Relaxed structures: HfS2 on Mo0.5W0.5Se2

In the stack, the two sheets are strained by up to about 3% to share a cell.

The stack (Hf13Mo8S26Se32W8), relaxed in r2SCAN+rVV10:
87
Lattice="13.156 0 0 6.578 11.3941 0 0 0 23.653" pbc="T T F"
Se 3.289 1.899 6.996
Se 6.578 1.899 6.995
Se 9.867 1.899 6.996
Se 13.156 1.899 6.996
Se 4.934 4.747 6.993
Se 8.222 4.747 6.993
Se 11.511 4.747 6.993
Se 14.8 4.747 6.993
Se 6.578 7.596 6.996
Se 9.867 7.596 6.995
Se 13.156 7.596 6.995
Se 16.445 7.596 6.995
Se 8.223 10.444 6.993
Se 11.511 10.444 6.992
Se 14.801 10.444 6.993
Se 18.089 10.444 6.993
W 4.934 2.855 8.664
W 8.223 2.855 8.664
W 11.511 2.854 8.664
W 14.8 2.854 8.664
Mo 3.289 5.691 8.664
Mo 6.578 5.692 8.665
Mo 9.866 5.692 8.663
Mo 13.155 5.691 8.663
W 8.222 8.553 8.663
W 11.511 8.552 8.66
W 14.801 8.551 8.661
W 18.089 8.551 8.664
Mo 6.578 11.389 8.666
Mo 9.868 11.389 8.663
Mo 13.157 11.389 8.663
Mo 16.446 11.388 8.665
Se 3.291 1.9 10.333
Se 6.58 1.899 10.333
Se 9.867 1.899 10.334
Se 13.156 1.9 10.335
Se 4.933 4.746 10.338
Se 8.221 4.749 10.337
Se 11.508 4.749 10.333
Se 14.798 4.746 10.335
Se 6.578 7.597 10.334
Se 9.867 7.6 10.328
Se 13.154 7.595 10.325
Se 16.444 7.593 10.332
Se 8.225 10.446 10.335
Se 11.514 10.445 10.329
Se 14.802 10.441 10.332
Se 18.09 10.443 10.338
S 11.443 0.756 13.782
S 1.826 1.63 13.783
S 5.368 2.51 13.784
S 8.912 3.382 13.783
S 12.458 4.26 13.786
S 15.998 5.137 13.784
S 6.383 6.011 13.783
S 9.924 6.887 13.788
S 13.467 7.767 13.792
S 17.009 8.646 13.784
S 7.393 9.517 13.784
S 10.934 10.395 13.79
S 14.477 11.275 13.788
Hf 0.31 0.17 15.215
Hf 3.852 1.047 15.215
Hf 7.395 1.923 15.215
Hf 10.936 2.799 15.215
Hf 14.478 3.675 15.215
Hf 4.864 4.552 15.215
Hf 8.406 5.429 15.215
Hf 11.947 6.305 15.216
Hf 15.49 7.181 15.216
Hf 5.876 8.058 15.215
Hf 9.418 8.935 15.216
Hf 12.96 9.811 15.216
Hf 16.502 10.688 15.215
S 5.875 0.462 16.646
S 9.419 1.339 16.646
S 12.959 2.214 16.646
S 3.347 3.092 16.645
S 6.887 3.968 16.645
S 10.43 4.844 16.644
S 13.972 5.721 16.645
S 4.359 6.597 16.646
S 7.9 7.473 16.645
S 11.443 8.351 16.644
S 14.985 9.226 16.645
S 18.526 10.103 16.646
S 8.911 10.98 16.645
